Relaxed point defects in HgZn7Mg24O32 (P-42m)

Each is one defect in a periodic cell, named by the atoms that it adds and removes. Nearby atoms may have rearranged, and its site needn't be the most stable one. Unless it was free, the lattice is the bulk crystal's, which may come from another functional.

One interstitial Hg atom (Hg3Mg48O64Zn14, charge +2), loosely relaxed in r2SCAN:
129
Lattice="6.0063 6.0063 0 -6.0063 6.0063 0 0 0 17.0252" pbc="T T T"
Mg 1.541 1.543 2.036
Mg -1.508 1.534 2.098
O 0.012 3.03 2.057
Mg -4.476 4.502 2.1
Mg -1.496 4.508 2.085
Mg 1.53 4.51 2.103
Mg 4.503 4.505 2.08
O -2.978 6.016 2.059
O 3.011 6.021 2.078
Mg -1.497 7.536 2.105
Mg 1.53 7.534 2.1
O 0.016 9.019 2.079
O 0.004 0.01 2.238
O -2.99 3.02 2.172
O 3.026 3.03 2.152
O 0.019 6.02 2.284
O 1.519 1.524 4.031
Mg 0 0.006 4.187
O -1.486 1.532 4.215
Mg -2.994 3.029 4.189
Mg 0.002 3.042 4.152
Mg 3.047 3.048 4.166
O -4.483 4.525 4.221
O -1.484 4.515 4.183
O 4.514 4.514 4.157
Mg -2.967 6.003 4.151
Mg 3.017 6.015 4.184
O -1.508 7.526 4.241
O 1.525 7.52 4.186
Mg 0.013 9.016 4.186
O 1.526 4.497 4.267
Mg 0.018 6.016 4.256
Mg 4.405 7.593 6.227
O -0.091 11.917 6.223
O -3.003 3.021 6.285
Zn -1.475 4.53 6.305
Mg 1.542 4.577 6.34
O 0.044 6.035 6.348
Mg -1.453 7.5 6.293
Zn 1.548 7.51 6.267
Hg -4.409 7.589 6.254
O 0.037 8.977 6.323
Zn -1.473 10.524 6.261
Mg 1.535 10.475 6.259
O -0.088 3.094 6.403
O -2.884 5.935 6.355
O 3.026 6.05 6.365
O -2.839 9.158 6.376
Zn -0.042 0.491 8.025
O -4.394 4.482 8.283
Mg 0.006 8.792 8.316
O -1.543 1.582 8.432
Zn -2.976 3.033 8.434
O -1.522 7.513 8.446
Mg 0.004 3.132 8.535
O 1.561 4.499 8.451
Mg -2.956 5.999 8.496
Zn 0.038 5.995 8.471
Mg 3.014 6.033 8.483
O 1.523 7.5 8.53
Zn -2.969 9.03 8.52
O -1.467 4.55 8.575
O -1.428 10.56 8.605
O -4.512 7.495 8.684
Zn 0.295 10.849 9.52
O -2.914 2.955 10.637
O 0.036 3.057 10.625
Mg -1.414 4.532 10.639
Zn 1.491 4.544 10.643
O -3.008 5.984 10.636
O 2.991 6.017 10.617
O -0.002 6.08 10.627
Zn -1.5 7.516 10.629
Mg 1.538 7.512 10.615
O 0.096 9.132 10.576
Zn -1.478 1.529 10.671
Mg 1.509 1.528 10.7
O -2.982 8.987 10.65
O -0.051 0.119 10.792
Mg 4.3 4.504 10.772
Zn -4.1 4.398 11.033
O -1.502 4.518 12.711
O 1.522 4.523 12.74
Mg 0.027 6.038 12.701
O -4.471 7.527 12.749
O -1.475 7.545 12.729
O 1.53 7.552 12.703
Mg 0.001 0.027 12.774
O -1.485 1.517 12.796
Mg -2.919 2.948 12.828
Mg 0.023 3.024 12.767
Mg 3.003 3.006 12.765
O 4.501 4.504 12.751
Mg 3.003 6.034 12.784
Mg -2.946 6.067 12.827
Mg 0.013 9.023 12.791
O -4.482 4.516 12.872
O 0.015 0.016 14.713
O 0.017 6.029 14.669
O -2.978 3.011 14.801
O -2.986 9.024 14.771
Mg -1.496 1.527 14.893
Mg 1.536 1.541 14.866
O 0.018 3.025 14.871
Mg -4.463 4.497 14.908
Mg -1.488 4.511 14.856
Mg 1.529 4.51 14.859
Mg 4.498 4.501 14.865
O -2.971 6.031 14.886
O 3.011 6.023 14.875
Mg -1.488 7.546 14.878
Mg 1.527 7.535 14.863
O 0.016 9.02 14.884
Hg 0.016 0.014 16.997
O -1.581 1.61 16.995
O 1.612 1.612 16.973
Zn -2.986 3.018 17.002
Mg 0.014 3.028 16.987
Zn 3.021 3.022 16.99
O -4.392 4.427 16.995
O -1.572 4.434 16.977
O 1.609 4.432 16.982
O 4.427 4.43 16.98
Mg -2.975 6.023 16.992
Hg 0.018 6.023 16.998
Mg 3.014 6.022 16.995
O -1.572 7.615 16.991
O 1.606 7.612 16.989
Mg 0.015 9.021 17.001

One interstitial Zn atom (Hg2Mg48O64Zn15, charge +2), loosely relaxed in r2SCAN:
129
Lattice="6.0063 6.0063 0 -6.0063 6.0063 0 0 0 17.0252" pbc="T T T"
Mg -1.509 1.524 2.11
O 0.015 3.012 2.086
Mg -4.475 4.487 2.107
Mg -1.493 4.49 2.094
Mg 1.529 4.495 2.113
O -2.975 6.003 2.089
O 3.011 6.01 2.101
Mg -4.462 7.535 2.078
Mg -1.491 7.522 2.118
Mg 1.53 7.527 2.115
O 0.017 9.007 2.102
Mg -1.494 10.504 2.089
O -2.987 3.011 2.196
O -2.977 9.021 2.178
O -5.99 6.011 2.261
O 0.017 6.005 2.298
O -4.479 7.521 4.129
O -1.501 1.52 4.228
Mg -3.008 3.023 4.207
Mg 0.01 3.012 4.184
O -4.472 4.508 4.24
O -1.479 4.491 4.242
Mg -2.952 5.974 4.162
Mg 3.003 5.997 4.197
O 1.52 7.51 4.238
Mg 0.023 9.012 4.222
Mg -2.926 9.074 4.165
O -1.485 10.515 4.201
Mg 0.009 12.003 4.212
O 1.525 4.483 4.28
Mg 0.019 6 4.272
O -1.5 7.517 4.275
Zn -4.142 7.625 5.995
Mg 4.294 7.547 6.2
O -0.032 11.918 6.213
O -2.983 3.055 6.326
Mg -4.485 4.498 6.31
Zn -1.503 4.531 6.336
Zn 1.493 7.5 6.334
Zn -1.472 10.505 6.333
O 0.087 2.885 6.428
Mg 1.538 4.524 6.363
O 0.001 5.964 6.355
O 3 6.019 6.37
O -3.011 6.053 6.373
Mg -1.427 7.507 6.353
O 0.038 8.984 6.383
O -2.919 9.072 6.354
Zn 0.233 1.151 7.542
O -1.47 1.512 8.425
O -4.439 4.49 8.387
Zn -2.97 3.006 8.487
O -1.503 4.533 8.52
O 1.536 4.534 8.463
Mg -2.959 6.02 8.514
Zn 0.031 6.035 8.5
Mg 3.023 6.009 8.503
O -1.467 7.5 8.457
O 1.551 7.511 8.524
Mg 0.035 8.896 8.469
Zn -2.966 9.013 8.54
O -1.522 10.477 8.549
Mg 0.012 3.258 8.649
O -4.387 7.553 8.693
Zn 0.048 11.444 9.003
O -2.963 2.996 10.625
O 0.011 3.04 10.636
O -3.002 5.984 10.627
O 0.017 6.028 10.619
O 3.034 6.008 10.612
Mg 1.536 7.508 10.635
O 0.047 9.078 10.578
Zn -1.49 1.527 10.687
Mg -1.494 4.535 10.669
Zn 1.536 4.528 10.69
Mg -4.474 7.528 10.713
Zn -1.477 7.515 10.653
O -2.98 9 10.678
O -0.009 0.048 10.754
Zn -4.385 4.448 10.785
Mg 4.43 4.454 10.753
O -1.495 4.511 12.719
Mg 0.018 6.019 12.701
O -4.483 7.519 12.748
O -1.483 7.522 12.744
O 1.522 7.526 12.703
Mg 0.008 0.008 12.753
O -1.494 1.516 12.778
Mg -2.971 2.992 12.763
Mg 0.011 3.017 12.765
O -4.479 4.499 12.787
O 1.524 4.513 12.759
Mg -2.979 6.019 12.778
Mg 3.016 6.023 12.776
Mg -2.995 9.006 12.769
Mg 0.016 9.009 12.772
O -1.497 10.504 12.756
O -5.989 6.01 14.701
O 0.017 6.018 14.677
O -2.986 3.006 14.784
Mg -1.497 4.5 14.842
Mg 1.531 7.527 14.847
O -2.987 9.013 14.788
Mg -1.504 1.524 14.871
O 0.014 3.012 14.879
Mg -4.469 4.488 14.87
Mg 1.529 4.5 14.859
O -2.983 6.014 14.882
O 3.015 6.013 14.886
Mg -4.473 7.532 14.857
Mg -1.495 7.526 14.863
O 0.018 9.009 14.884
Mg -1.503 10.498 14.858
O -1.583 1.601 17.005
Zn -2.991 3.008 16.991
Mg 0.013 3.012 16.99
O -4.396 4.416 17.001
O -1.576 4.42 16.992
O 1.606 4.422 17
Hg -5.992 6.012 16.992
Mg -2.982 6.009 16.995
Hg 0.017 6.011 16.999
Mg 3.016 6.012 17.001
O -4.394 7.606 16.999
O -1.575 7.602 17.004
O 1.607 7.602 17.003
Zn -2.988 9.016 16.989
Mg 0.017 9.01 17
O -1.577 10.423 16.998

One interstitial Zn atom (Hg2Mg48O64Zn15, charge +1, atomic moments summing to 0.8 μB), loosely relaxed in r2SCAN:
129
Lattice="6.0063 6.0063 0 -6.0063 6.0063 0 0 0 17.0252" pbc="T T T"
Mg -1.513 1.529 2.104
O 0.015 3.013 2.08
Mg -4.473 4.491 2.106
Mg -1.497 4.49 2.104
Mg 1.526 4.496 2.114
O -2.976 6.009 2.08
O 3.01 6.01 2.081
Mg -4.463 7.537 2.077
Mg -1.491 7.527 2.122
Mg 1.525 7.525 2.117
O 0.018 9.011 2.084
Mg -1.502 10.498 2.088
O -2.994 3.011 2.181
O -5.99 6.018 2.239
O -2.984 9.018 2.168
O 0.014 6.005 2.289
O -4.469 7.53 4.127
O -1.514 1.528 4.199
Mg -3.013 3.03 4.202
Mg 0.009 3.008 4.194
O -4.479 4.509 4.215
O -1.477 4.497 4.223
Mg -6.003 6.003 4.177
Mg -2.959 5.979 4.173
Mg 3.003 5.996 4.192
O 1.519 7.513 4.219
Mg 0.018 9.014 4.217
Mg -2.931 9.067 4.177
O -1.49 10.511 4.163
O 1.52 4.486 4.259
Mg 0.023 6.003 4.267
O -1.493 7.511 4.256
Zn -4.19 7.612 6.042
O -0.046 11.944 6.111
Mg 4.31 7.561 6.194
O -2.992 3.063 6.268
Mg -4.498 4.516 6.32
Zn -1.495 4.524 6.35
O 0.007 5.971 6.322
O 3.001 6.026 6.35
Zn 1.505 7.511 6.343
O -2.915 9.073 6.299
Zn -1.458 10.523 6.339
O 0.072 2.89 6.421
Mg 1.543 4.523 6.361
O -2.998 6.045 6.356
Mg -1.432 7.508 6.352
O 0.035 8.988 6.369
Zn 0.185 1.091 7.613
O -1.559 1.622 8.416
O -4.39 4.4 8.412
Zn -2.969 3.021 8.489
O -1.476 4.57 8.535
O 1.537 4.569 8.457
Mg -2.979 6.033 8.512
Zn 0.037 6.037 8.504
Mg 3.042 6.026 8.502
O -1.451 7.489 8.451
O 1.535 7.491 8.532
Mg 0.043 8.885 8.477
Zn -2.94 9.037 8.537
Mg 0.03 3.26 8.636
O -1.538 10.431 8.578
O -4.321 7.674 8.668
Zn 0.077 11.42 9.009
O 0.015 3.039 10.646
O -3.005 5.985 10.637
O 3.042 6.007 10.629
Mg 1.54 7.503 10.638
O 0.041 9.045 10.608
Zn -1.464 1.507 10.661
O -2.954 2.987 10.674
Mg -1.493 4.532 10.666
Zn 1.549 4.52 10.68
O 0.021 6.02 10.66
Mg -4.472 7.526 10.689
Zn -1.477 7.508 10.652
O -2.971 9.004 10.727
Zn -4.388 4.433 10.786
Mg 4.444 4.451 10.752
O -6.003 6.008 10.817
O -1.493 4.509 12.736
Mg 0.017 6.016 12.717
O 1.526 7.517 12.725
O -1.489 1.511 12.787
Mg -2.967 2.987 12.76
Mg 0.011 3.014 12.766
O -4.475 4.491 12.805
O 1.522 4.511 12.77
Mg -5.995 6.01 12.781
Mg -2.981 6.017 12.775
Mg 3.019 6.017 12.771
O -4.485 7.518 12.753
O -1.486 7.515 12.768
Mg -2.994 9.004 12.773
Mg 0.017 9 12.773
O -1.494 10.5 12.774
O -5.99 6.008 14.726
O 0.015 6.013 14.697
O -2.988 3.004 14.791
Mg -1.5 4.497 14.843
Mg 1.527 7.524 14.845
O -2.991 9.01 14.795
Mg -1.505 1.526 14.867
O 0.015 3.011 14.892
Mg -4.468 4.485 14.872
Mg 1.528 4.5 14.855
O -2.986 6.012 14.89
O 3.015 6.014 14.891
Mg -4.474 7.531 14.853
Mg -1.497 7.524 14.863
O 0.016 9.01 14.893
Mg -1.508 10.495 14.859
O -1.586 1.599 17.002
Zn -2.994 3.007 16.99
Mg 0.01 3.01 16.993
O -4.397 4.416 17.002
O -1.579 4.418 16.996
O 1.604 4.418 16.998
Hg -5.995 6.012 16.987
Mg -2.984 6.009 16.993
Hg 0.012 6.011 17
Mg 3.01 6.012 16.995
O -4.397 7.604 16.994
O -1.579 7.601 17.003
O 1.604 7.602 17.001
Zn -2.992 9.013 16.986
Mg 0.013 9.009 16.996
O -1.583 10.423 16.996

O in place of one Mg atom (Hg2Mg47O65Zn14, charge -2), loosely relaxed in r2SCAN:
128
Lattice="6.0063 6.0063 0 -6.0063 6.0063 0 0 0 17.0252" pbc="T T T"
Zn 3 3.027 0.007
O 1.567 4.485 0.016
O 4.435 4.484 0.015
Hg -5.722 5.972 0.006
Hg -0.287 5.97 0.008
Mg 3.002 5.991 0.027
O 1.558 7.482 0.013
O 4.443 7.482 0.013
Zn 3.001 8.957 0.036
Mg 0.018 2.969 0.07
O -1.471 4.156 0.113
Mg -0.022 8.975 0.075
O 1.467 10.159 0.119
Mg -4.436 7.477 2.134
Mg -1.57 7.477 2.146
O 0.023 2.966 2.209
Mg -4.446 4.484 2.164
Mg -1.566 4.483 2.153
Mg 1.498 4.486 2.167
O 3.003 5.988 2.183
Mg 1.492 7.486 2.158
Mg 4.514 7.488 2.166
O -0.024 8.97 2.209
Mg -1.5 10.493 2.156
O 3.002 3.003 2.263
O -3.004 5.987 2.322
O 3.001 8.956 2.284
O 0 5.984 2.353
O -0.002 11.992 2.35
Mg 0.005 2.986 4.28
O -1.499 4.474 4.313
O 1.508 4.493 4.332
Mg -3.005 5.994 4.323
Mg -0.011 5.994 4.33
Mg 3.003 5.995 4.285
O -4.504 7.507 4.32
O 1.503 7.491 4.3
O 4.5 7.493 4.334
Mg -3.003 8.998 4.298
Mg -0.008 8.991 4.28
Mg 3 8.99 4.304
O -1.51 10.499 4.295
O 1.495 10.482 4.348
Mg 0.007 12.001 4.328
O -1.505 7.505 4.353
Zn 1.498 1.499 6.4
O -0.001 2.994 6.427
O 3 3 6.4
Zn -1.508 4.479 6.397
Mg 1.5 4.499 6.393
O -3.004 5.996 6.435
O -0.008 5.995 6.403
O 3.002 5.997 6.426
Mg -1.503 7.507 6.403
Zn 1.496 7.491 6.396
Mg 4.501 7.499 6.394
O -0.002 8.998 6.431
O 2.993 8.99 6.399
Zn -1.507 10.497 6.393
Mg 1.497 10.496 6.398
O -0.007 12.001 6.4
O 1.496 1.51 8.546
Mg -0.008 3.01 8.503
Zn 2.994 3.028 8.507
O -1.511 4.503 8.545
O 1.492 4.517 8.473
Mg -3.009 6.007 8.504
Zn -0.009 6.009 8.512
Mg 3 6.01 8.511
Zn 5.998 6.012 8.509
O -1.508 7.518 8.486
O 4.499 7.511 8.476
Mg 0 9.016 8.508
Zn 2.993 9.004 8.512
O 1.498 10.513 8.47
O 4.505 4.513 8.554
O 1.496 7.507 8.558
O -0.002 0.014 10.629
Zn -1.51 1.52 10.634
Mg 1.482 1.539 10.608
O -3.01 3.016 10.638
O -0.016 3.028 10.586
O 2.988 3.039 10.619
Mg -1.502 4.504 10.616
Zn 1.492 4.534 10.633
Mg 4.502 4.523 10.633
O -3.012 6.015 10.571
O -0.013 6.019 10.63
O 3.004 6.024 10.605
Mg 1.501 7.516 10.636
Zn -1.501 7.556 10.616
O 0.014 9.036 10.592
Zn 1.491 10.514 10.616
O 1.472 1.564 12.637
Mg -3.008 6.022 12.595
Mg 0.018 0.024 12.711
O -1.507 1.512 12.738
Mg -3.004 3.003 12.744
Mg -0.01 3.023 12.73
Mg 2.997 3.025 12.73
O -1.522 4.513 12.704
O 1.49 4.529 12.736
O 4.509 4.527 12.7
Mg -0.027 6.031 12.712
Mg 3.001 6.016 12.746
O 1.503 7.517 12.703
O -1.477 7.577 12.665
Mg 0.008 9.031 12.729
O -4.487 4.513 12.757
O -2.991 6.475 14.465
O 0.006 0.015 14.691
O -0.013 6.023 14.693
O -0.004 3.015 14.849
O 3.003 3.118 14.767
O 3 8.921 14.773
O -0.001 9.018 14.848
Mg 1.487 1.613 14.9
Mg -1.507 4.405 14.946
Mg 1.505 4.536 14.893
Mg 4.495 4.539 14.885
O 3.001 6.014 14.86
Mg 1.509 7.489 14.895
Mg 4.496 7.492 14.902
Mg -1.486 7.627 14.916
Mg 1.492 10.401 14.949
O -3.021 5.507 15.583
O 1.513 1.76 17.015
O -1.518 7.766 17.02

O in place of one Hg atom (HgMg48O65Zn14, charge -2), loosely relaxed in r2SCAN:
128
Lattice="6.0063 6.0063 0 -6.0063 6.0063 0 0 0 17.0252" pbc="T T T"
Mg 0 2.894 0.025
O -1.602 4.447 0.014
O 1.601 4.454 0.015
Mg -3.156 6.026 0.015
Hg -0.009 6.012 0.02
Mg 3.129 6.025 0.025
O -1.593 7.597 0.012
O 1.583 7.588 0.019
Mg 0.001 9.113 0.013
O -1.571 10.437 0.019
O 1.57 10.427 0.016
O -1.62 1.635 0.073
O 1.621 1.655 0.085
Zn -3.019 3.023 0.06
Zn 3.02 3.034 0.122
Mg -1.47 1.479 2.103
Mg 1.461 1.476 2.105
Mg -4.55 4.556 2.09
Mg 4.556 4.564 2.09
O -0.003 3.028 2.168
Mg -1.528 4.494 2.154
Mg 1.516 4.5 2.173
O -2.999 6.015 2.161
O 2.994 6.013 2.164
Mg -1.521 7.533 2.17
Mg 1.522 7.538 2.156
O -0.002 9.011 2.156
O 0 0.015 2.308
O -3.017 3.024 2.272
O 3.016 3.027 2.275
O -0.002 6.019 2.363
Mg 0 0.007 4.284
O -1.507 1.514 4.314
O 1.505 1.516 4.277
Mg -3.008 3.013 4.279
Mg -0.004 3.006 4.268
Mg 3.006 3.014 4.28
O -4.506 4.51 4.319
O -1.509 4.51 4.289
O 1.505 4.51 4.324
O 4.504 4.51 4.282
Mg -3.015 6.011 4.266
Mg -0.002 6.013 4.33
Mg 3.012 6.013 4.267
O -1.507 7.518 4.322
O 1.504 7.519 4.286
Mg 0 9.025 4.265
O 0.002 0.004 6.378
Mg -1.502 1.506 6.379
Zn 1.5 1.511 6.375
O -3.004 3.008 6.382
O -0.003 3.011 6.414
O 3.003 3.007 6.379
Mg -4.505 4.507 6.383
Zn -1.51 4.506 6.392
Mg 1.503 4.506 6.389
Zn 4.505 4.508 6.377
O -3.005 6.01 6.415
O 0 6.009 6.393
O 3.001 6.01 6.413
Mg -1.505 7.512 6.388
Zn 1.508 7.517 6.389
O 0 9.011 6.415
Mg 0 2.999 8.511
O 1.503 4.498 8.475
Mg -3.002 6.001 8.511
Zn 0.003 5.996 8.517
Mg 3.003 6.002 8.508
O -4.507 7.502 8.541
O -1.499 7.496 8.47
O 1.503 7.499 8.55
O 4.508 7.502 8.461
Zn -3.007 8.993 8.496
Mg 0.001 8.997 8.507
Zn 3.011 8.994 8.502
O -1.506 10.499 8.541
O 1.507 10.499 8.474
Zn 0 12.004 8.488
O -1.502 4.498 8.557
O 0.001 2.99 10.617
Mg -1.501 4.493 10.645
Zn 1.513 4.488 10.645
O -3.006 5.998 10.607
O 0.009 5.989 10.643
O 3.006 5.999 10.604
O 6.006 6.005 10.595
Mg -4.5 7.505 10.627
Zn -1.501 7.487 10.639
Mg 1.508 7.497 10.641
Zn 4.498 7.503 10.628
O -3.013 8.983 10.624
O -0.003 8.983 10.596
O 3.021 8.985 10.635
Mg -1.512 10.485 10.612
Zn 1.512 10.475 10.623
O -1.529 10.462 12.638
Mg 0.001 12.002 12.605
O -1.505 4.496 12.716
Mg 0.006 6.001 12.711
O -4.522 7.49 12.736
O -1.513 7.494 12.745
O 1.519 7.497 12.714
Mg -3.001 9 12.727
O 1.531 10.474 12.691
O -1.48 1.488 12.781
Mg -0.002 2.996 12.785
O 1.511 4.495 12.75
Mg -3.021 5.989 12.767
Mg 3.037 5.988 12.774
Mg -0.003 9.014 12.768
Mg 3.012 8.995 12.75
O -0.115 11.531 14.452
O 0.001 6.003 14.681
O -3.003 3.006 14.777
O 3.003 3.003 14.757
O 0.002 3.081 14.893
Mg -1.519 4.497 14.892
Mg 1.499 4.515 14.899
O -3.005 6.012 14.885
O 3.004 6.004 14.901
Mg -1.497 7.499 14.891
Mg 1.52 7.516 14.887
O -0.002 8.925 14.898
Mg -1.496 1.524 15.017
Mg 1.585 1.603 14.986
Mg -1.591 10.411 14.994
Mg 1.506 10.482 14.976
O 0.132 0.461 15.569

O in place of one Hg atom (HgMg48O65Zn14, charge -4), loosely relaxed in r2SCAN:
128
Lattice="6.0063 6.0063 0 -6.0063 6.0063 0 0 0 17.0252" pbc="T T T"
Mg -3.471 6.118 0.047
O -1.458 7.651 0.005
Zn -3.007 3.012 0.096
O -5.255 6.734 0.99
Mg -1.068 1.136 1.842
Mg -4.765 4.78 1.924
Mg -1.599 10.391 2.043
Mg -1.597 4.45 2.09
Mg 1.469 4.506 2.134
O 2.969 5.982 2.116
Mg -1.477 7.471 2.129
Mg 1.545 7.557 2.118
O -0.041 8.943 2.136
O -0.004 3.036 2.197
O 2.893 9.097 2.227
O 2.998 3.003 2.311
O -2.965 6.045 2.253
O 0.002 5.998 2.353
Mg -4.374 7.587 2.364
O -0.345 11.593 2.719
Mg 3.061 6.005 4.217
Mg 2.98 9.002 4.218
Mg -0.012 9.07 4.228
Mg -0.071 2.991 4.266
O -1.523 4.485 4.314
O 1.483 4.49 4.346
Mg -3.014 5.946 4.298
Mg -0.005 6.003 4.308
O 1.503 7.506 4.281
O 1.482 1.495 4.355
Mg 2.998 3 4.362
O -1.514 7.495 4.362
O 4.484 7.516 4.436
O 4.394 4.408 4.535
O 1.507 10.495 4.464
Mg -0.043 11.967 4.483
Zn 1.497 7.511 6.344
Zn 1.479 1.494 6.417
Zn -1.526 4.484 6.38
Mg 1.489 4.508 6.39
O -0.014 5.996 6.396
Mg -1.503 7.501 6.398
Mg 4.463 7.521 6.43
O 2.993 9.003 6.443
Mg 1.506 10.476 6.443
O -0.005 0.008 6.488
O -0.017 3.009 6.452
O 2.947 2.954 6.46
Zn 4.467 4.48 6.478
O -3.003 5.998 6.459
O 2.961 6.022 6.471
O 0.006 8.975 6.476
Zn -0.008 0.009 8.537
Mg -0.013 3.008 8.511
Zn 2.975 2.989 8.522
O 1.484 4.506 8.484
Mg -3.005 6 8.515
Zn -0.008 6.005 8.488
Mg 2.974 6.016 8.519
O -1.508 7.497 8.488
O 4.489 7.511 8.501
Mg 0.001 8.986 8.52
Zn 2.982 8.995 8.523
O 1.495 10.504 8.504
O 1.49 1.498 8.571
O -1.509 4.503 8.556
O 4.491 4.498 8.554
O 1.486 7.499 8.577
O -0.002 0.009 10.609
Mg 1.497 1.508 10.61
O -0.006 3.006 10.584
O 3.001 3.012 10.604
Mg -1.504 4.5 10.607
Zn 1.488 4.518 10.622
Mg 4.506 4.513 10.603
O -3.006 6.004 10.584
O -0.004 6.005 10.618
O 2.995 6.008 10.589
Zn -1.493 7.504 10.618
Mg 1.495 7.505 10.633
Zn 4.484 7.515 10.631
O -0.005 9.006 10.586
O 2.996 9.006 10.624
Zn 1.495 10.493 10.626
O 1.506 1.521 12.615
O -1.5 4.496 12.633
O 4.532 4.539 12.606
O -1.51 1.51 12.693
Mg -0.024 3.031 12.722
Mg 3.047 3.048 12.665
O 1.5 4.515 12.685
Mg -2.977 5.979 12.691
Mg -0.005 6.008 12.707
Mg 5.988 5.993 12.681
O -1.494 7.513 12.671
O 1.504 7.509 12.672
Mg 2.999 9.012 12.732
O 1.497 10.5 12.677
Mg 3.007 6.007 12.756
Mg -0.005 9.013 12.753
O 0.002 0.014 14.647
O 3.158 3.17 14.58
Mg -4.527 7.44 14.613
O -2.999 5.968 14.69
O 0.002 6.012 14.66
O 2.997 9.002 14.716
O -0.02 3.015 14.782
O 3.005 6.032 14.836
O 0.015 9.01 14.82
Mg -1.489 1.508 14.906
Mg 1.544 4.438 14.881
Mg -4.518 4.52 14.908
Mg -1.561 4.488 14.919
Mg 4.581 4.581 14.906
Mg -1.586 7.539 14.899
Mg 1.512 7.527 14.882
O -4.033 7.812 16.334
O 4.404 7.599 16.942
Zn -2.86 9.106 16.911
O 1.509 10.37 16.932
Mg 0.283 2.385 17.02
O 1.646 4.453 17.023
O 4.483 4.497 17.003
O -1.824 4.593 17.005
Hg -0.052 5.882 17.014
Mg 3.068 6.038 17.001
O 1.575 7.548 16.995
Mg 0.024 9.059 16.999

O in place of one Hg atom (HgMg48O65Zn14, charge -3, atomic moments summing to 0.9 μB), loosely relaxed in r2SCAN:
128
Lattice="6.0063 6.0063 0 -6.0063 6.0063 0 0 0 17.0252" pbc="T T T"
O 1.62 4.449 0.001
Mg -3.308 6.061 0
O -1.509 7.628 0.001
Zn 2.993 9.002 0.034
O 0.661 0.709 0.856
Mg -1.317 1.325 1.967
Mg 1.353 10.646 2.006
Mg -1.564 4.458 2.106
Mg 1.489 4.498 2.135
O 2.975 5.99 2.137
Mg -1.497 7.499 2.132
Mg 1.532 7.537 2.122
O -0.017 8.976 2.147
Mg -1.54 10.467 2.086
O -0.005 3.025 2.177
O -2.993 6.022 2.194
O 2.971 9.022 2.236
O 2.999 3 2.282
O -0.004 6.003 2.347
Mg -4.437 7.554 2.288
O -0.204 11.785 2.566
Mg 3.028 6.011 4.247
Mg 2.992 8.998 4.243
O 1.492 1.497 4.317
Mg -0.04 2.999 4.271
Mg 3.002 3.002 4.321
O -1.517 4.491 4.294
O 1.495 4.497 4.328
Mg -3.012 5.967 4.281
Mg -0.005 6.001 4.306
O -1.513 7.498 4.333
O 1.501 7.504 4.276
Mg -0.001 9.029 4.251
O 4.44 4.444 4.396
Mg 5.97 5.97 4.418
O 4.493 7.517 4.378
O 1.507 10.494 4.386
Zn 1.49 1.493 6.405
O -0.01 3.002 6.432
O 2.973 2.974 6.42
Zn -1.521 4.485 6.381
Mg 1.493 4.501 6.385
Zn 4.48 4.481 6.413
O -3.006 5.998 6.434
O -0.012 5.994 6.384
O 2.982 6.007 6.439
O 6.001 6.003 6.444
Mg -1.506 7.5 6.387
Zn 1.499 7.503 6.359
Mg 4.481 7.512 6.406
O 0 8.987 6.439
O 2.994 9 6.413
Mg 1.505 10.487 6.409
Mg -0.009 3.001 8.51
Zn 2.984 2.988 8.515
O -1.511 4.497 8.549
O 1.49 4.501 8.474
O 4.492 4.493 8.544
Mg -3.007 5.999 8.511
Zn -0.011 5.997 8.493
Mg 2.987 6.005 8.511
Zn 5.996 6 8.526
O -1.507 7.498 8.475
O 4.494 7.506 8.485
Mg -0.003 8.995 8.51
Zn 2.987 8.995 8.517
O 1.497 10.503 8.486
O 1.491 1.493 8.56
O 1.488 7.495 8.552
Mg 1.497 1.502 10.626
O -0.008 3.001 10.594
O 2.999 3.005 10.616
Mg -1.509 4.499 10.619
Zn 1.492 4.503 10.624
Mg 4.503 4.506 10.618
O -3.009 6.002 10.593
O -0.006 6.003 10.617
O 2.993 6.002 10.595
O 6.002 6.009 10.62
Zn -1.507 7.504 10.623
Mg 1.497 7.505 10.628
Zn 4.486 7.507 10.635
O -0.008 9.002 10.592
O 2.996 9.005 10.631
Zn 1.494 10.497 10.633
O 1.506 1.514 12.666
Mg -0.02 3.016 12.734
Mg 3.029 3.03 12.696
O -1.508 4.497 12.668
O 1.5 4.507 12.708
O 4.516 4.52 12.654
Mg -2.993 5.989 12.726
Mg -0.005 6.005 12.695
Mg 5.994 5.997 12.701
O -1.501 7.51 12.703
O 1.501 7.508 12.684
O 4.495 7.512 12.716
Mg 2.996 9.008 12.741
O 1.5 10.504 12.711
Mg 3.006 6.005 12.754
Mg -0.004 9.014 12.752
O 0.003 0.009 14.667
O 3.087 3.09 14.653
O 0 6.01 14.654
Mg -4.52 7.474 14.731
O 2.99 9.002 14.734
O -0.019 3.016 14.814
O -2.99 5.986 14.78
O 2.996 6.015 14.849
O 0.006 9.009 14.842
Mg -1.477 1.48 14.925
Mg -4.535 4.536 14.932
Mg -1.545 4.475 14.901
Mg 1.527 4.464 14.878
Mg 4.563 4.567 14.919
Mg -1.541 7.534 14.881
Mg 1.514 7.527 14.875
O -4.166 7.778 16.558
Zn -2.892 9.097 16.937
Mg 0.126 2.619 17.022
O -1.69 4.484 17.018
O 4.473 4.477 17.016
Hg -0.039 5.933 17.013
Mg 3.09 6.019 17.008
O 1.561 7.556 17.007
O 4.364 7.602 16.962
Mg 0.01 9.09 17.009
O 1.562 10.365 16.974
